Relaxed crystal structures

TeS7 (P21/c), relaxed in r2SCAN+rVV10:
{"group": "P2_1/n", "cell": {"a": 8.778, "b": 8.954, "c": 10.94, "beta": 90.25}, "sites": [["S", "4e", 0.327, 0.509, 0.242], ["S", "4e", 0.4092, 0.6692, 0.36], ["S", "4e", 0.3024, 0.651, 0.5261], ["S", "4e", 0.1264, 0.8043, 0.5376], ["S", "4e", 0.9245, 0.6903, 0.5125], ["S", "4e", 0.8436, 0.7177, 0.338], ["S", "4e", 0.908, 0.5343, 0.2363], ["Te", "4e", 0.1256, 0.6165, 0.1208]]}

Te2S6 (P21/c), relaxed in r2SCAN+rVV10:
{"group": "P2_1/n", "cell": {"a": 8.563, "b": 9.339, "c": 11.495, "beta": 97.58}, "sites": [["S", "4e", 0.34, 0.5024, 0.2787], ["S", "4e", 0.4149, 0.6763, 0.3824], ["S", "4e", 0.3048, 0.688, 0.5296], ["S", "4e", 0.112, 0.8254, 0.4995], ["Te", "4e", 0.88, 0.6809, 0.4992], ["S", "4e", 0.7888, 0.6571, 0.2931], ["S", "4e", 0.8985, 0.4855, 0.2257], ["Te", "4e", 0.12, 0.5829, 0.14]]}

TeS7 (P21), relaxed in r2SCAN+rVV10:
{"group": "P2_1", "cell": {"a": 12.448, "b": 5.581, "c": 6.46, "beta": 94.61}, "sites": [["Te", "2a", 0.1003, 0.081, 1.0073], ["S", "2a", 0.068, 0.1464, 0.6384], ["S", "2a", 0.1894, 0.6957, 1.0138], ["S", "2a", 0.187, 0.3675, 0.5452], ["S", "2a", 0.3534, 0.749, 0.0415], ["S", "2a", 0.304, 0.1643, 0.424], ["S", "2a", 0.4124, 0.7493, 0.7542], ["S", "2a", 0.4262, 0.0978, 0.6528]]}

K2Pt3HfTe2S4 (C2/m), relaxed in r2SCAN+rVV10:
{"group": "C2/m", "cell": {"a": 12.724, "b": 6.941, "c": 8.576, "beta": 128.56}, "sites": [["Hf", "2a", 0, 0, 0], ["Pt", "2b", 0, 0.5, 0], ["Pt", "4e", 0.25, 0.25, 0], ["Te", "4i", 0.2897, 0, 0.268], ["S", "8j", 0.9857, 0.2656, 0.187], ["K", "4i", 0.8086, 0, 0.4075]]}

TeS7 (P21/c), relaxed in r2SCAN+rVV10:
{"group": "P2_1/a", "cell": {"a": 25.613, "b": 5.896, "c": 6.058, "beta": 100.36}, "sites": [["Te", "4e", 0.7993, 0.9725, 0.5085], ["S", "4e", 0.7878, 0.0583, 0.1131], ["S", "4e", 0.8394, 0.6009, 0.5261], ["S", "4e", 0.8489, 0.2723, 0.0724], ["S", "4e", 0.9208, 0.6256, 0.5909], ["S", "4e", 0.9069, 0.0865, 0.9628], ["S", "4e", 0.9494, 0.6518, 0.2969], ["S", "4e", 0.9628, -0.0113, 0.2353]]}

TeS7 (P212121), relaxed in r2SCAN+rVV10:
{"group": "P2_12_12_1", "cell": {"a": 24.975, "b": 5.666, "c": 6.31}, "sites": [["Te", "4a", 0.0506, 0.9468, 0.2398], ["S", "4a", 0.0361, 0.0205, 0.8677], ["S", "4a", 0.0914, 0.5605, 0.2284], ["S", "4a", 0.0971, 0.2342, 0.7631], ["S", "4a", 0.1734, 0.5954, 0.2386], ["S", "4a", 0.1549, 0.0293, 0.6231], ["S", "4a", 0.2044, 0.6092, 0.938], ["S", "4a", 0.2138, 0.9551, 0.8433]]}
